Relaxed crystal structures

Ga2SiO5 (P63/mmc), relaxed in r2SCAN:
{"group": "P6_3/mmc", "cell": {"a": 3.047, "c": 20.494}, "sites": [["Ga", "4e", 0, 0, 0.1046], ["Si", "2c", "1/3", "2/3", 0.25], ["O", "2d", "1/3", "2/3", 0.75], ["O", "4f", "1/3", "2/3", 0.1685], ["O", "4f", "1/3", "2/3", 0.5708]]}

Ga2SiO5 (P21/c), relaxed in r2SCAN:
{"group": "P2_1/c", "cell": {"a": 11.982, "b": 6.319, "c": 9.382, "beta": 109.38}, "sites": [["Ga", "4e", 0.192, 1.0233, 0.2203], ["Ga", "4e", 0.1071, 0.132, 0.4787], ["Ga", "4e", 0.2971, 0.9559, 0.7898], ["Ga", "4e", 0.4055, 0.1371, 0.5354], ["Si", "4e", 0.0763, 0.652, 0.3841], ["Si", "4e", 0.4283, 0.6431, 0.621], ["O", "4e", 0.0536, 0.8394, 0.4899], ["O", "4e", 0.9567, 0.5921, 0.2463], ["O", "4e", 0.1762, 0.7182, 0.3108], ["O", "4e", 0.1212, 0.4515, 0.4988], ["O", "4e", 0.4566, 0.8333, 0.5209], ["O", "4e", 0.5523, 0.584, 0.7544], ["O", "4e", 0.3271, 0.6963, 0.6955], ["O", "4e", 0.38, 0.4507, 0.4994], ["O", "4e", 0.2545, 0.0818, 0.4276], ["O", "4e", 0.2136, 0.1738, 0.6803]]}

Ga2SiO5 (P321), relaxed in r2SCAN:
{"group": "P321", "cell": {"a": 4.968, "c": 43.754}, "sites": [["Ga", "2c", 0, 0, 0.0324], ["Ga", "2d", "1/3", "2/3", 0.0189], ["Ga", "2d", "1/3", "2/3", 0.0837], ["Ga", "2d", "1/3", "2/3", 0.9297], ["Ga", "2d", "1/3", "2/3", 0.8648], ["Ga", "2c", 0, 0, 0.1215], ["Ga", "2c", 0, 0, 0.1865], ["Ga", "2d", "1/3", "2/3", 0.1724], ["Ga", "2d", "1/3", "2/3", 0.2358], ["Ga", "2d", "1/3", "2/3", 0.7729], ["Si", "2c", 0, 0, 0.2672], ["Si", "2c", 0, 0, 0.3404], ["Si", "2d", "1/3", "2/3", 0.6348], ["Si", "2d", "1/3", "2/3", 0.5615], ["Si", "2c", 0, 0, 0.4634], ["O", "3e", 0.3037, 0, 0], ["O", "6g", 0.0295, 0.6667, 0.0513], ["O", "6g", 0.9704, 0.3336, 0.1027], ["O", "6g", 0.6969, -0.0007, 0.1539], ["O", "6g", 0.635, 0.6579, 0.2051], ["O", "6g", 0.3202, 0.3094, 0.255], ["O", "2c", 0, 0, 0.3037], ["O", "6g", 0.3333, 0.0678, 0.3528], ["O", "2d", "1/3", "2/3", 0.5981], ["O", "6g", 0.3333, 0.2655, 0.4509], ["O", "1b", 0, 0, 0.5]]}

Ga2SiO5 (Cmc21), relaxed in r2SCAN:
{"group": "Cmc2_1", "cell": {"a": 15.336, "b": 5.585, "c": 5.035}, "sites": [["Ga", "8b", 0.1932, 0.1845, 0.28], ["Si", "4a", 0, 0.158, 0.2658], ["O", "8b", 0.2224, 0.1148, 0.6301], ["O", "8b", 0.0889, 0.3036, 0.2051], ["O", "4a", 0, 0.0796, 0.5772]]}

In2SiO5 (Pbcm), relaxed in r2SCAN:
{"group": "Pbcm", "cell": {"a": 4.866, "b": 14.795, "c": 6.435}, "sites": [["In", "4a", 0, 0, 0], ["In", "4d", 0.4808, 0.1441, 0.25], ["Si", "4d", 0.493, 0.1261, 0.75], ["O", "8e", 0.3095, 0.108, 0.538], ["O", "4d", 0.8405, 0.073, 0.25], ["O", "4d", 0.7439, 0.0522, 0.75], ["O", "4d", 0.6072, 0.273, 0.25]]}

Ga2SiO5 (Pnma), relaxed in r2SCAN+rVV10:
{"group": "Pbnm", "cell": {"a": 7.682, "b": 7.845, "c": 5.921}, "sites": [["Ga", "4a", 0, 0, 0], ["Ga", "4c", 0.1349, 0.3474, 0.25], ["Si", "4c", 0.1599, 0.3409, 0.75], ["O", "4c", 0.3645, 0.3995, 0.75], ["O", "4c", 0.3531, 0.4392, 0.25], ["O", "4c", 0.4558, 0.0078, 0.75], ["O", "8d", 0.127, 0.2257, 0.522]]}

Ga2SiO5 (P-1), relaxed in r2SCAN+rVV10:
{"group": "P-1", "cell": {"a": 7.289, "b": 8.029, "c": 5.768, "alpha": 90.09, "beta": 101.08, "gamma": 105.86}, "sites": [["Ga", "2i", 0.3333, 0.7047, 0.4609], ["Ga", "2i", 0.3002, 0.6999, 0.952], ["Ga", "2i", 0.1026, 0.3828, 0.6389], ["Ga", "2i", 0.1186, 0.925, 0.1726], ["Si", "2i", 0.2963, 0.064, 0.7093], ["Si", "2i", 0.2893, 0.3324, 0.1874], ["O", "2i", 0.1093, 0.154, 0.1309], ["O", "2i", 0.1257, 0.6882, 0.1838], ["O", "2i", 0.2772, 0.4517, 0.9595], ["O", "2i", 0.2874, 0.941, 0.9341], ["O", "2i", 0.1097, 0.1461, 0.666], ["O", "2i", 0.1238, 0.6298, 0.6411], ["O", "2i", 0.2854, 0.4423, 0.4233], ["O", "2i", 0.2962, 0.9506, 0.4762], ["O", "2i", 0.4933, 0.2747, 0.2397], ["O", "2i", 0.4941, 0.2287, 0.7566]]}
